Relaxed point defects in CeZr2N4 (C2/m)

Each is one defect in a periodic cell, named by the atoms that it adds and removes. Nearby atoms may have rearranged, and its site needn't be the most stable one. Unless it was free, the lattice is the bulk crystal's, which may come from another functional.

One N vacancy (Ce14N55Zr28), relaxed in r2SCAN:
97
Lattice="10.7281 0 0.1251 -5.0384 0 -10.6801 -26.8203 11.3853 -0.3128" pbc="T T T"
Zr -26.519 9.749 -10.895
Zr 0.301 1.636 -10.582
Zr 5.636 0 -10.535
N -17.24 8.134 -10.166
N -22.601 9.763 -10.227
N -11.876 3.251 -10.103
N -6.509 4.881 -10.072
N -11.873 6.504 -10.135
N -1.175 0 -9.952
N -6.508 1.622 -10.039
Zr -7.922 3.266 -9.251
Zr -13.273 4.882 -9.27
Zr -18.637 6.504 -9.333
Zr -13.286 8.119 -9.314
Zr -18.648 9.753 -9.284
Zr 2.766 0 -9.083
Zr -2.556 1.632 -9.097
N -20.086 8.131 -8.95
N -25.434 9.748 -9.016
N -14.703 6.507 -8.899
N -3.994 3.254 -8.763
N -9.339 4.878 -8.836
N 1.386 1.637 -8.703
N -4.019 0 -8.623
N -17.631 6.491 -7.51
N -12.309 8.151 -7.458
Ce -21.508 9.694 -7.468
N -17.659 9.728 -7.461
N -6.945 3.234 -7.395
N -12.267 4.895 -7.448
N 3.794 0 -7.273
Ce -5.415 1.691 -7.28
N -1.567 1.657 -7.274
Ce -10.648 3.264 -7.27
Ce -16.012 8.121 -7.332
Ce -5.304 4.888 -7.157
Ce -10.669 6.497 -7.22
Ce 0.041 0 -6.989
N -20.031 8.121 -5.975
N -25.418 9.776 -6.017
N -9.33 4.85 -5.859
N -14.694 6.535 -5.922
N -3.939 3.264 -5.787
N 1.402 1.609 -5.704
Zr -13.244 4.972 -5.482
Zr -13.261 8.169 -5.464
Zr -18.478 9.566 -5.488
Zr -7.897 3.217 -5.401
Zr -7.879 6.413 -5.42
Zr 2.913 0 -5.263
Zr -2.386 1.82 -5.301
N -22.434 9.78 -5.191
N -17.15 8.118 -5.073
N -6.404 4.863 -4.977
N -11.768 6.523 -5.039
N -1.097 0 -4.917
N 4.386 1.605 -4.878
N -1.058 3.267 -4.885
Ce -10.432 8.148 -3.757
Ce -5.068 3.237 -3.695
Ce -15.802 6.5 -3.705
Ce -15.756 9.776 -3.679
Ce -10.438 4.885 -3.643
N -19.601 9.839 -3.603
Ce 0.336 1.609 -3.491
N -8.842 6.488 -3.452
N -14.194 8.151 -3.492
N -3.509 1.546 -3.415
N -8.83 3.234 -3.43
N -3.478 4.897 -3.389
N 1.938 0 -3.283
Ce 5.538 0 -3.139
N -17.167 8.147 -2.114
N -22.527 9.79 -2.138
N -6.442 4.878 -1.981
N -11.806 6.507 -2.044
N -1.075 3.239 -1.926
N 9.662 0 -1.759
N 4.293 1.595 -1.825
Zr -18.599 9.755 -1.754
Zr -13.195 8.121 -1.662
Zr -2.507 1.63 -1.566
Zr -7.831 3.264 -1.6
Zr -2.495 4.877 -1.554
Zr -7.859 6.508 -1.617
Zr 2.801 0 -1.384
N -9.27 4.872 -0.764
N -14.634 6.513 -0.826
N -9.261 8.137 -0.752
N -14.646 9.769 -0.787
N -3.896 3.248 -0.689
N 6.783 0 -0.604
N 1.446 1.616 -0.599
Zr -16.086 8.13 -0.207
Zr -5.368 4.89 -0.078
Zr -10.732 6.495 -0.141
Zr 0.006 3.255 -0.019
